Relaxed structures: Fm-3m CaO(100) on I4/mmm Sr4P2O(001)

2 cells of CaO(100) on 1 of Sr4P2O(001), with [010] along [010]; the film is strained by +0.1% and +0.1% in the plane and +0.2% along its normal. The learned potential PET-MAD placed the film on the substrate, for up to three pairs of terminations. DFT then relaxed up to 6 Å on each side of the interface, with the rest of the substrate held and the rest of the film rigid, and the same atoms of each slab alone.

The interface (16 Ca, 19 O, 6 P and 12 Sr atoms), relaxed in r2SCAN+rVV10:
53
Lattice="4.796 0 0 0 4.796 0 0 0 56" pbc="T T F"
Sr 0.003 0.01 7.536
P 2.391 2.393 8.102
O 4.795 4.795 10.129
Sr 2.397 0 10.246
Sr 4.793 2.398 10.249
P 2.398 2.398 12.456
Sr 0 0 13.093
Sr 2.398 2.398 15.484
P 0 0 16.121
Sr 2.398 0 18.275
Sr 0 2.398 18.275
O 2.398 2.398 18.275
P 0 0 20.43
Sr 2.398 2.398 21.066
Sr 0 0 23.458
P 2.398 2.398 24.094
Sr 0.003 2.428 26.245
O 0.011 0.031 26.263
Sr 2.409 4.795 26.262
P 2.393 2.367 28.441
Sr 0.061 0.209 28.966
O 0.133 0.413 31.511
Ca 2.535 0.48 31.711
Ca 0.157 2.822 31.734
O 2.555 2.88 31.931
Ca 0.146 0.449 34.118
O 2.543 0.467 34.104
O 0.152 2.846 34.104
Ca 2.549 2.861 34.141
O 0.149 0.458 36.509
Ca 2.546 0.458 36.509
Ca 0.149 2.856 36.509
O 2.546 2.856 36.509
Ca 0.149 0.458 38.911
O 2.546 0.458 38.911
O 0.149 2.856 38.911
Ca 2.546 2.856 38.911
O 0.149 0.458 41.313
Ca 2.546 0.458 41.313
Ca 0.149 2.856 41.313
O 2.546 2.856 41.313
Ca 0.149 0.458 43.715
O 2.546 0.458 43.715
O 0.149 2.856 43.715
Ca 2.546 2.856 43.715
O 0.148 0.457 46.095
Ca 2.548 0.457 46.105
Ca 0.15 2.855 46.105
O 2.546 2.855 46.095
O 2.546 0.454 48.44
O 0.148 2.852 48.44
Ca 0.15 0.455 48.47
Ca 2.548 2.853 48.47

The strained slab of Fm-3m CaO(100) alone (16 Ca and 16 O atoms), relaxed in r2SCAN+rVV10:
32
Lattice="4.796 0 0 0 4.796 0 0 0 30.24" pbc="T T F"
O 0.173 0.508 6.793
Ca 2.571 0.508 6.772
Ca 0.173 2.906 6.772
O 2.571 2.906 6.793
Ca 0.173 0.508 9.131
O 2.571 0.508 9.121
O 0.173 2.906 9.121
Ca 2.571 2.906 9.131
O 0.173 0.509 11.518
Ca 2.571 0.509 11.518
Ca 0.173 2.907 11.518
O 2.571 2.907 11.518
Ca 0.173 0.509 13.92
O 2.571 0.509 13.92
O 0.173 2.907 13.92
Ca 2.571 2.907 13.92
O 0.173 0.509 16.321
Ca 2.571 0.509 16.321
Ca 0.173 2.907 16.321
O 2.571 2.907 16.321
Ca 0.173 0.509 18.723
O 2.571 0.509 18.723
O 0.173 2.907 18.723
Ca 2.571 2.907 18.723
O 0.172 0.508 21.104
Ca 2.572 0.508 21.114
Ca 0.174 2.907 21.114
O 2.57 2.906 21.104
O 2.57 0.506 23.448
O 0.172 2.904 23.448
Ca 0.174 0.507 23.478
Ca 2.572 2.905 23.478
